Relaxed structures: bilayer CdBr2

The layers stand free in vacuum.

One layer alone (2 Br and 1 Cd atoms), relaxed in r2SCAN+rVV10:
3
Lattice="3.9792 0 0 -1.9896 3.4461 0 0 0 25.92" pbc="T T F"
Br 0 0 14.542
Cd 1.99 1.149 16.112
Br 0 2.297 17.683
